Relaxed structures: Na2LiRhH6

Biaxial strain was applied to Na2LiRhH6 in the (0001) plane. Positive strain is tensile. Indices refer to the conventional cell of the ordered crystal (P-3m1). The atoms and the rest of the lattice relaxed, so that the only stress is the imposed one.

Na2LiRhH6 (P-3m1), relaxed in HSE06 (our DFT code):
{"group": "P-3m1", "cell": {"a": 5.204, "c": 4.964}, "sites": [["H", "6i", 0.1476, 0.2952, 0.6988], ["Li", "1a", 0, 0, 0], ["Na", "2d", "1/3", "2/3", 0.3579], ["Rh", "1b", 0, 0, 0.5]]}

Na2LiRhH6 (P-3m1), relaxed in AM05 (VASP):
{"group": "P-3m1", "cell": {"a": 5.22, "c": 4.997}, "sites": [["H", "6i", 0.1475, 0.295, 0.6976], ["Li", "1a", 0, 0, 0], ["Na", "2d", "1/3", "2/3", 0.3576], ["Rh", "1b", 0, 0, 0.5]]}

Na2LiRhH6 (P-3m1), -1.6% biaxial strain in the (0001) plane, relaxed in HSE06 (our DFT code):
{"group": "P-3m1", "cell": {"a": 5.122, "c": 4.961}, "sites": [["H", "6i", 0.1495, 0.2991, 0.6996], ["Li", "1a", 0, 0, 0], ["Na", "2d", "1/3", "2/3", 0.3511], ["Rh", "1b", 0, 0, 0.5]]}

Na2LiRhH6 (P-3m1), -1.6% biaxial strain in the (0001) plane, relaxed in PBEsol (Quantum ESPRESSO):
{"group": "P-3m1", "cell": {"a": 5.089, "c": 4.944}, "sites": [["H", "6i", 0.1515, 0.303, 0.6999], ["Li", "1a", 0, 0, 0], ["Na", "2d", "1/3", "2/3", 0.3425], ["Rh", "1b", 0, 0, 0.5]]}

Na2LiRhH6 (P-3m1), -1.6% biaxial strain in the (0001) plane, relaxed in r2SCAN (our DFT code):
{"group": "P-3m1", "cell": {"a": 5.102, "c": 4.947}, "sites": [["H", "6i", 0.1506, 0.3013, 0.6998], ["Li", "1a", 0, 0, 0], ["Na", "2d", "1/3", "2/3", 0.3463], ["Rh", "1b", 0, 0, 0.5]]}

Na2LiRhH6 (P-3m1), -1.6% biaxial strain in the (0001) plane, relaxed in AM05 (VASP):
{"group": "P-3m1", "cell": {"a": 5.135, "c": 4.991}, "sites": [["H", "6i", 0.1496, 0.2992, 0.6984], ["Li", "1a", 0, 0, 0], ["Na", "2d", "1/3", "2/3", 0.3505], ["Rh", "1b", 0, 0, 0.5]]}

Na2LiRhH6 (P-3m1), -0.8% biaxial strain in the (0001) plane, relaxed in HSE06 (our DFT code):
{"group": "P-3m1", "cell": {"a": 5.163, "c": 4.958}, "sites": [["H", "6i", 0.1486, 0.2971, 0.6994], ["Li", "1a", 0, 0, 0], ["Na", "2d", "1/3", "2/3", 0.3536], ["Rh", "1b", 0, 0, 0.5]]}

Na2LiRhH6 (P-3m1), -0.8% biaxial strain in the (0001) plane, relaxed in PBEsol (Quantum ESPRESSO):
{"group": "P-3m1", "cell": {"a": 5.13, "c": 4.953}, "sites": [["H", "6i", 0.1504, 0.3007, 0.6993], ["Li", "1a", 0, 0, 0], ["Na", "2d", "1/3", "2/3", 0.3472], ["Rh", "1b", 0, 0, 0.5]]}

Na2LiRhH6 (P-3m1), -0.8% biaxial strain in the (0001) plane, relaxed in r2SCAN (our DFT code):
{"group": "P-3m1", "cell": {"a": 5.143, "c": 4.949}, "sites": [["H", "6i", 0.1497, 0.2993, 0.6994], ["Li", "1a", 0, 0, 0], ["Na", "2d", "1/3", "2/3", 0.3494], ["Rh", "1b", 0, 0, 0.5]]}

Na2LiRhH6 (P-3m1), -0.8% biaxial strain in the (0001) plane, relaxed in AM05 (VASP):
{"group": "P-3m1", "cell": {"a": 5.176, "c": 4.991}, "sites": [["H", "6i", 0.1486, 0.2971, 0.6981], ["Li", "1a", 0, 0, 0], ["Na", "2d", "1/3", "2/3", 0.3534], ["Rh", "1b", 0, 0, 0.5]]}

Na2LiRhH6 (P-3m1), +0.8% biaxial strain in the (0001) plane, relaxed in HSE06 (our DFT code):
{"group": "P-3m1", "cell": {"a": 5.246, "c": 4.971}, "sites": [["H", "6i", 0.1466, 0.2931, 0.6983], ["Li", "1a", 0, 0, 0], ["Na", "2d", "1/3", "2/3", 0.3624], ["Rh", "1b", 0, 0, 0.5]]}

Na2LiRhH6 (P-3m1), +0.8% biaxial strain in the (0001) plane, relaxed in PBEsol (Quantum ESPRESSO):
{"group": "P-3m1", "cell": {"a": 5.213, "c": 4.956}, "sites": [["H", "6i", 0.1483, 0.2966, 0.6986], ["Li", "1a", 0, 0, 0], ["Na", "2d", "1/3", "2/3", 0.3539], ["Rh", "1b", 0, 0, 0.5]]}

Na2LiRhH6 (P-3m1), +0.8% biaxial strain in the (0001) plane, relaxed in r2SCAN (our DFT code):
{"group": "P-3m1", "cell": {"a": 5.226, "c": 4.961}, "sites": [["H", "6i", 0.1477, 0.2953, 0.6983], ["Li", "1a", 0, 0, 0], ["Na", "2d", "1/3", "2/3", 0.3575], ["Rh", "1b", 0, 0, 0.5]]}

Na2LiRhH6 (P-3m1), +0.8% biaxial strain in the (0001) plane, relaxed in AM05 (VASP):
{"group": "P-3m1", "cell": {"a": 5.26, "c": 4.999}, "sites": [["H", "6i", 0.1465, 0.293, 0.6972], ["Li", "1a", 0, 0, 0], ["Na", "2d", "1/3", "2/3", 0.361], ["Rh", "1b", 0, 0, 0.5]]}

Na2LiRhH6 (P-3m1), +1.6% biaxial strain in the (0001) plane, relaxed in HSE06 (our DFT code):
{"group": "P-3m1", "cell": {"a": 5.288, "c": 4.974}, "sites": [["H", "6i", 0.1456, 0.2912, 0.6979], ["Li", "1a", 0, 0, 0], ["Na", "2d", "1/3", "2/3", 0.3662], ["Rh", "1b", 0, 0, 0.5]]}

Na2LiRhH6 (P-3m1), +1.6% biaxial strain in the (0001) plane, relaxed in PBEsol (Quantum ESPRESSO):
{"group": "P-3m1", "cell": {"a": 5.254, "c": 4.959}, "sites": [["H", "6i", 0.1473, 0.2946, 0.6983], ["Li", "1a", 0, 0, 0], ["Na", "2d", "1/3", "2/3", 0.3576], ["Rh", "1b", 0, 0, 0.5]]}

Na2LiRhH6 (P-3m1), +1.6% biaxial strain in the (0001) plane, relaxed in r2SCAN (our DFT code):
{"group": "P-3m1", "cell": {"a": 5.268, "c": 4.964}, "sites": [["H", "6i", 0.1467, 0.2934, 0.6979], ["Li", "1a", 0, 0, 0], ["Na", "2d", "1/3", "2/3", 0.361], ["Rh", "1b", 0, 0, 0.5]]}

Na2LiRhH6 (P-3m1), +1.6% biaxial strain in the (0001) plane, relaxed in AM05 (VASP):
{"group": "P-3m1", "cell": {"a": 5.302, "c": 5.002}, "sites": [["H", "6i", 0.1455, 0.291, 0.6969], ["Li", "1a", 0, 0, 0], ["Na", "2d", "1/3", "2/3", 0.3647], ["Rh", "1b", 0, 0, 0.5]]}

Na2LiRhH6 (P-3m1), +1.6% biaxial strain in the (0001) plane, other dimensions held, relaxed in HSE06 (our DFT code):
{"group": "P-3m1", "cell": {"a": 5.288, "c": 4.961}, "sites": [["H", "6i", 0.1457, 0.2913, 0.6982], ["Li", "1a", 0, 0, 0], ["Na", "2d", "1/3", "2/3", 0.3654], ["Rh", "1b", 0, 0, 0.5]]}

Na2LiRhH6 (P-3m1), +1.6% biaxial strain in the (0001) plane, other dimensions held, relaxed in PBEsol (Quantum ESPRESSO):
{"group": "P-3m1", "cell": {"a": 5.254, "c": 4.949}, "sites": [["H", "6i", 0.1473, 0.2947, 0.6985], ["Li", "1a", 0, 0, 0], ["Na", "2d", "1/3", "2/3", 0.3569], ["Rh", "1b", 0, 0, 0.5]]}

Na2LiRhH6 (P-3m1), +1.6% biaxial strain in the (0001) plane, other dimensions held, relaxed in r2SCAN (our DFT code):
{"group": "P-3m1", "cell": {"a": 5.268, "c": 4.952}, "sites": [["H", "6i", 0.1468, 0.2935, 0.6982], ["Li", "1a", 0, 0, 0], ["Na", "2d", "1/3", "2/3", 0.3603], ["Rh", "1b", 0, 0, 0.5]]}

Na2LiRhH6 (P-3m1), +1.6% biaxial strain in the (0001) plane, other dimensions held, relaxed in AM05 (VASP):
{"group": "P-3m1", "cell": {"a": 5.302, "c": 4.992}, "sites": [["H", "6i", 0.1456, 0.2912, 0.6971], ["Li", "1a", 0, 0, 0], ["Na", "2d", "1/3", "2/3", 0.3641], ["Rh", "1b", 0, 0, 0.5]]}
